Relaxed point defects in Ag2SrGeSe4 (I-4)

Each is one defect in a periodic cell, named by the atoms that it adds and removes. Nearby atoms may have rearranged, and its site needn't be the most stable one. Unless it was free, the lattice is the bulk crystal's, which may come from another functional.

Ag in place of one Se atom (Ag13Ge6Se23Sr6, charge -1), loosely relaxed in r2SCAN:
48
Lattice="3.0358 -9.1075 -6.3268 3.0358 9.1075 -6.3268 9.1075 -3.0358 6.3268" pbc="T T T"
Ag 6.067 0.015 -12.61
Ge 9.069 -0.121 -9.568
Ag 6.153 2.979 -9.386
Ag 5.942 -3.154 -9.35
Se 4.12 1.554 -8.207
Se 7.714 -1.417 -8.105
Se 4.067 -4.583 -7.991
Se 7.45 3.474 -7.167
Sr 6.132 -6.001 -6.364
Ag 8.808 -3.11 -6.372
Sr 6.441 0.788 -6.36
Sr 6.042 5.875 -6.449
Ag 3.101 -2.601 -6.329
Ag 3.043 2.974 -6.251
Se 4.829 -1.288 -4.905
Se 10.717 -1.919 -4.784
Se 4.6 -7.826 -4.539
Se 13.681 -4.324 -4.454
Se 7.366 -4.137 -4.465
Se 4.483 4.269 -4.435
Ag 8.646 2.452 -3.681
Ag 3.147 0.006 -3.316
Ge 6.158 2.876 -3.285
Ag 8.827 -5.923 -3.202
Ge 12.077 -3.079 -3.193
Ge 5.691 -2.827 -3.115
Ag 9.465 -0.324 -3.126
Ag 8.774 6.266 -3.034
Se 7.39 -1.317 -1.969
Se 7.619 -7.965 -1.939
Se 10.728 -4.534 -1.877
Se 10.843 1.604 -1.913
Se 1.293 -1.42 -1.827
Se 4.817 1.511 -1.811
Se 7.2 4.544 -1.782
Ag 6.733 -6.428 -0.132
Sr 8.941 -2.938 -0.067
Ag 6.277 0.11 -0.07
Sr 9.033 3.066 0.049
Sr 9.444 -9.041 0.16
Se 4.466 -1.254 1.596
Se 7.604 -4.965 1.785
Se 10.524 -1.249 1.824
Se 10.962 -7.152 1.938
Se 7.517 1.29 1.892
Ge 9.274 -6.037 3.165
Ge 9.02 -0.012 3.187
Se 7.802 -1.635 4.472

Ag in place of one Se atom (Ag13Ge6Se23Sr6, charge +2, atomic moments summing to 0.7 μB), relaxed in r2SCAN:
48
Lattice="3.0358 -9.1075 -6.3268 3.0358 9.1075 -6.3268 9.1075 -3.0358 6.3268" pbc="T T T"
Ag 6.102 -3.216 -9.451
Ge 9.019 -0.034 -9.536
Ag 6.086 2.976 -9.373
Se 4.248 -4.681 -8.153
Se 7.741 -1.48 -8.087
Se 4.331 1.472 -8.002
Sr 5.93 6.119 -6.404
Sr 6.157 -6.088 -6.311
Ag 8.994 -2.952 -6.344
Ag 15.132 -3.027 -6.318
Sr 6.345 0.341 -6.017
Se 4.627 -1.775 -4.716
Se 10.84 -1.979 -4.614
Se 4.513 4.169 -4.619
Se 4.508 -7.841 -4.522
Se 7.662 -4.249 -4.465
Se 13.825 -4.339 -4.407
Ag 8.546 2.398 -3.582
Ge 6.067 -2.982 -3.257
Ag 2.979 -0.117 -3.349
Ge 6.069 2.964 -3.253
Ge 12.117 2.985 -3.217
Ag 9.144 -6.121 -3.127
Ge 12.282 -3.128 -3.079
Ag 9.392 -0.456 -3.061
Ag 8.881 6.251 -3.053
Se 4.731 1.451 -1.974
Se 7.329 -7.712 -1.854
Se 1.095 -1.477 -1.915
Se 7.234 -1.345 -1.944
Se 10.679 1.542 -1.896
Se 10.901 -4.56 -1.773
Se 4.84 -4.46 -1.825
Se 7.164 4.6 -1.819
Ag 6.401 -5.927 -0.279
Ag 12.141 -6.131 -0.061
Sr 8.881 -3.099 -0.098
Ag 11.971 -0.09 -0.06
Ag 5.979 0.171 -0.058
Sr 9.221 -9.09 -0.005
Sr 9.036 3.2 0.117
Se 10.503 -1.353 1.707
Se 4.462 -1.201 1.719
Se 7.562 1.21 1.782
Se 10.691 -7.307 1.875
Se 7.368 -4.923 1.852
Ge 9.068 -0.082 3.111
Se 7.829 -1.6 4.465

Ag in place of one Sr atom (Ag13Ge6Se24Sr5, charge -1), relaxed in r2SCAN:
48
Lattice="3.0358 -9.1075 -6.3268 3.0358 9.1075 -6.3268 9.1075 -3.0358 6.3268" pbc="T T T"
Ag 6.15 -2.966 -9.351
Ge 9.033 0.018 -9.414
Ag 6.014 2.965 -9.377
Se 4.25 -4.569 -8.14
Se 7.777 -1.358 -7.926
Se 4.429 1.356 -7.924
Ag 9.169 -2.983 -6.365
Ag 3.09 3.014 -6.355
Ag 9 3.061 -6.36
Sr 6.1 -6.056 -6.331
Ag 3.073 -3.017 -6.29
Ag 6.097 -0.009 -6.323
Sr 6.068 6.03 -6.341
Ag 3.043 9.091 -6.311
Se 4.715 -1.659 -4.736
Se 7.426 1.692 -4.734
Se 4.544 -7.845 -4.51
Se 13.699 -4.306 -4.48
Se 7.646 -4.233 -4.549
Se 10.716 -1.816 -4.462
Se 4.503 4.3 -4.48
Ge 6.088 -2.946 -3.275
Ag 3.089 -0.083 -3.262
Ag 9.046 0.061 -3.28
Ge 6.049 2.964 -3.254
Ag 9.115 -6.062 -3.174
Ge 12.142 3.017 -3.178
Ge 12.239 -3.039 -3.075
Ag 9.091 6.055 -3.15
Se 4.845 -4.477 -1.911
Se 7.29 4.489 -1.861
Se 7.292 -7.537 -1.82
Se 10.924 -4.58 -1.803
Se 1.238 -1.515 -1.839
Se 7.309 -1.47 -1.845
Se 4.811 1.483 -1.842
Se 10.904 1.472 -1.848
Sr 9.084 -9.075 -0.003
Sr 9.079 -3.052 -0.044
Ag 6.008 -0.041 0.012
Sr 9.127 3.039 -0.005
Se 10.665 -7.322 1.839
Se 7.565 -4.878 1.79
Se 10.614 -1.253 1.781
Se 7.578 1.207 1.788
Se 4.472 -1.248 1.866
Ge 9.107 -0.024 3.15
Se 7.857 -1.532 4.523

Sr in place of one Ag atom (Ag11Ge6Se24Sr7, charge +1), loosely relaxed in r2SCAN:
48
Lattice="3.0358 -9.1075 -6.3268 3.0358 9.1075 -6.3268 9.1075 -3.0358 6.3268" pbc="T T T"
Ag 6.159 -3.162 -9.468
Se 7.98 -1.466 -8.225
Se 4.411 -4.657 -8.064
Se 4.316 1.362 -8.017
Sr 11.678 -0.079 -6.667
Sr 6.493 -6.01 -6.426
Ag 3.175 -3.207 -6.292
Ag 9.059 -2.933 -6.267
Ag 3.132 3.079 -6.331
Ag 8.921 3.087 -6.3
Sr 6.064 -0.307 -6.225
Se 4.803 -8.104 -4.979
Se 7.58 1.678 -4.572
Se 4.666 4.256 -4.565
Se 10.713 -1.867 -4.481
Se 13.769 -4.337 -4.437
Se 7.519 -4.116 -4.377
Se 4.374 -1.88 -4.358
Sr 3.124 -6.028 -3.379
Ge 6.186 -9.049 -3.271
Ge 11.996 2.995 -3.285
Ag 9.113 -0.068 -3.195
Ag 2.889 0.107 -3.238
Ge 6.107 2.94 -3.196
Ag 9.148 -5.965 -3.142
Ge 12.18 -3.14 -3.118
Ge 6.015 -2.904 -2.98
Ag 9.094 5.979 -2.874
Se 7.067 -7.249 -2.009
Se 1.141 -1.576 -1.979
Se 4.9 1.333 -1.936
Se 10.956 1.384 -1.895
Se 10.909 -10.52 -1.721
Se 11.003 -4.655 -1.742
Se 7.385 -1.455 -1.709
Se 7.19 4.454 -1.689
Se 4.691 -4.219 -1.488
Sr 9.267 3.033 -0.067
Ag 11.943 5.87 -0.146
Sr 9.108 -3.172 0.041
Ag 6.2 0.118 0.075
Sr 2.843 -2.539 0.28
Se 10.262 -7.312 1.426
Se 10.565 -1.163 1.722
Se 7.386 -4.808 1.864
Se 7.683 1.39 1.863
Se 4.87 -1.176 2.014
Ge 9.128 0.035 3.181

Ge in place of one Ag atom (Ag11Ge7Se24Sr6, charge +3), loosely relaxed in r2SCAN:
48
Lattice="3.0358 -9.1075 -6.3268 3.0358 9.1075 -6.3268 9.1075 -3.0358 6.3268" pbc="T T T"
Ge 5.976 2.981 -9.603
Ag 6.39 -2.946 -9.527
Se 4.543 -4.624 -8.393
Se 4.445 1.727 -8.216
Se 7.886 -1.247 -7.961
Sr 11.887 -0.211 -6.559
Ag 3.435 -3.45 -6.436
Sr 6.237 -6.009 -6.344
Ag 9.139 -2.983 -6.307
Ag 3.101 3.354 -6.21
Sr 5.776 -0.068 -6.124
Ag 9.186 2.632 -6.018
Se 4.847 4.476 -4.676
Se 4.338 -7.657 -4.548
Se 13.814 -4.202 -4.534
Se 7.668 -4.209 -4.372
Se 4.282 -2.049 -4.399
Se 10.524 -1.789 -4.353
Se 7.564 1.573 -4.336
Ge 12.252 -2.987 -3.278
Ge 5.867 -3.263 -3.185
Ag 2.728 -0.047 -3.163
Ge 6.072 3.055 -3.211
Ag 9.553 -5.841 -3.057
Ge 12.099 2.825 -3.055
Ag 9.053 6.051 -3.15
Ge 6.037 -8.804 -2.973
Ag 8.558 -0.447 -2.857
Se 4.724 1.484 -2.01
Se 4.544 -4.995 -1.88
Se 10.836 1.217 -1.909
Se 7.374 -7.227 -1.829
Se 7.259 4.613 -1.824
Se 1.145 -1.714 -1.701
Se 11.392 -4.395 -1.596
Se 6.6 -1.903 -1.381
Sr 9.071 -3.15 -0.17
Sr 9.327 3.157 -0.187
Ag 11.826 6.158 -0.226
Sr 3.478 -2.751 -0.095
Ag 5.962 0.524 0.062
Se 10.647 -1.28 1.58
Se 10.687 -7.647 1.716
Se 7.747 1.452 1.716
Se 7.749 -4.989 1.819
Se 4.482 -0.789 1.919
Ge 9.215 0.029 2.953
Se 7.841 -1.445 4.25

Ge in place of one Ag atom (Ag11Ge7Se24Sr6, charge +1), loosely relaxed in r2SCAN:
48
Lattice="3.0358 -9.1075 -6.3268 3.0358 9.1075 -6.3268 9.1075 -3.0358 6.3268" pbc="T T T"
Ag 6.2 -3.045 -9.383
Se 4.501 1.826 -8.251
Se 4.286 -4.524 -8.157
Se 8.004 -1.49 -8.045
Sr 6.127 -6.108 -6.418
Sr 5.935 -0.125 -6.379
Ag 9.008 2.825 -6.357
Ag 3.044 -3.168 -6.303
Ag 9.149 -3.113 -6.26
Ag 3.115 3.327 -6.331
Se 4.751 -7.97 -4.491
Se 7.57 -4.346 -4.482
Se 4.443 -1.889 -4.459
Se 10.642 -1.785 -4.48
Se 7.533 1.631 -4.548
Se 4.692 4.348 -4.514
Se 13.837 -4.156 -4.409
Ge 3.034 -6.074 -3.659
Ge 5.948 -3.199 -3.197
Ge 12.273 -2.888 -3.17
Ag 2.858 -0.024 -3.163
Ge 6.096 2.949 -3.182
Ge 6.269 -9.18 -3.118
Ag 9.321 -5.941 -3.098
Ag 8.908 -0.186 -3.075
Ge 11.894 3.114 -3.144
Ag 9.037 5.994 -3.092
Se 4.567 -4.84 -1.952
Se 7.426 -7.517 -1.861
Se 4.81 1.403 -1.902
Se 10.747 1.468 -1.853
Se 1.03 -1.49 -1.769
Se 11.132 -4.364 -1.695
Se 7.11 -1.766 -1.709
Se 7.29 4.419 -1.73
Sr 3.059 -2.929 -0.097
Ag 12.105 -11.912 0.028
Sr 9.112 -9.097 -0.016
Ag 6.069 0.063 0.002
Sr 9.117 -3.052 0.091
Sr 9.247 3.139 0.112
Se 10.69 -1.133 1.745
Se 7.38 -4.809 1.753
Se 4.688 -1.32 1.824
Se 7.606 1.296 1.786
Se 10.44 -7.162 1.851
Ge 9.126 0.038 3.113
Se 7.871 -1.475 4.457

Ge in place of one Ag atom (Ag11Ge7Se24Sr6, charge +2, atomic moments summing to 0.7 μB), loosely relaxed in r2SCAN:
48
Lattice="3.0358 -9.1075 -6.3268 3.0358 9.1075 -6.3268 9.1075 -3.0358 6.3268" pbc="T T T"
Ag 6.245 -3.01 -9.48
Se 4.392 -4.583 -8.257
Se 4.49 1.752 -8.22
Se 7.913 -1.394 -8.015
Sr 12.018 -0.149 -6.476
Sr 6.19 -6.025 -6.373
Ag 3.177 -3.325 -6.357
Ag 9.131 -3.031 -6.273
Ag 3.119 3.28 -6.303
Sr 5.881 -0.104 -6.221
Ag 9.047 2.843 -6.23
Se 4.729 4.397 -4.598
Se 4.568 -7.825 -4.514
Se 13.814 -4.192 -4.485
Se 7.55 1.648 -4.462
Se 7.633 -4.285 -4.409
Se 4.359 -1.972 -4.431
Se 10.596 -1.788 -4.396
Ge 2.997 -6.099 -3.424
Ge 5.931 -3.201 -3.183
Ge 12.269 -2.959 -3.208
Ag 2.843 -0.025 -3.18
Ge 6.082 3.029 -3.198
Ag 9.06 6.051 -3.159
Ag 9.405 -5.954 -3.081
Ge 11.994 2.967 -3.122
Ge 6.136 -9.009 -3.036
Ag 8.793 -0.247 -2.967
Se 4.765 1.48 -1.95
Se 4.574 -4.885 -1.898
Se 10.797 1.358 -1.873
Se 7.385 -7.391 -1.835
Se 1.121 -1.612 -1.78
Se 7.274 4.55 -1.789
Se 11.227 -4.423 -1.659
Se 6.912 -1.747 -1.588
Ag 12.054 -12.027 -0.085
Sr 3.228 -2.859 -0.06
Sr 9.093 -3.085 -0.023
Ag 5.97 0.288 0.039
Sr 9.258 3.142 -0.037
Se 10.685 -1.212 1.665
Se 7.683 1.339 1.747
Se 10.514 -7.403 1.771
Se 7.533 -4.874 1.797
Se 4.6 -1.084 1.901
Ge 9.181 0.018 3.036
Se 7.906 -1.496 4.366

Ge in place of one Sr atom (Ag12Ge7Se24Sr5, charge +2), relaxed in r2SCAN:
48
Lattice="3.0358 -9.1075 -6.3268 3.0358 9.1075 -6.3268 9.1075 -3.0358 6.3268" pbc="T T T"
Ge 9.025 0.154 -9.409
Ag 6.088 3.032 -9.33
Ag 6.066 -3.006 -9.239
Se 4.24 -4.643 -8.104
Se 4.557 1.302 -7.775
Se 7.671 -1.281 -7.732
Ag 3.056 -2.997 -6.355
Sr 6.092 -6.134 -6.303
Ag 9.158 -3.033 -6.319
Ge 6.083 0.019 -6.319
Ag 3.125 3.051 -6.295
Se 4.783 -1.538 -4.913
Se 7.344 1.61 -4.893
Se 4.435 -7.857 -4.46
Se 13.771 -4.366 -4.456
Se 7.671 -4.259 -4.539
Se 10.835 -1.854 -4.48
Se 4.465 4.385 -4.466
Ge 6.228 -2.895 -3.269
Ag 2.952 0.018 -3.346
Ag 9.153 -0.03 -3.294
Ag 9.171 -6.095 -3.183
Ge 5.886 2.986 -3.22
Ge 12.244 -3.188 -3.106
Ag 9.084 6.047 -3.106
Se 4.892 -4.34 -1.929
Se 1.232 -1.504 -1.897
Se 7.325 -1.345 -1.874
Se 11.003 1.339 -1.901
Se 4.758 1.393 -1.9
Se 7.234 4.458 -1.889
Se 7.32 -7.496 -1.796
Se 10.874 -4.548 -1.761
Ag 5.978 -6.06 -0.088
Sr 9.213 3 -0.099
Sr 9.203 -9.033 -0.003
Sr 8.897 -3.121 0.004
Sr 3.022 -2.98 -0.012
Ag 12.14 6.031 -0.038
Ag 5.99 -0.006 0.075
Se 10.536 -1.245 1.666
Se 7.601 1.255 1.758
Se 10.8 -7.288 1.856
Se 7.45 -5.006 1.865
Se 4.425 -1.206 1.972
Ge 9.141 -6.137 3.131
Ge 9.092 -0.032 3.117
Se 7.859 -1.554 4.482
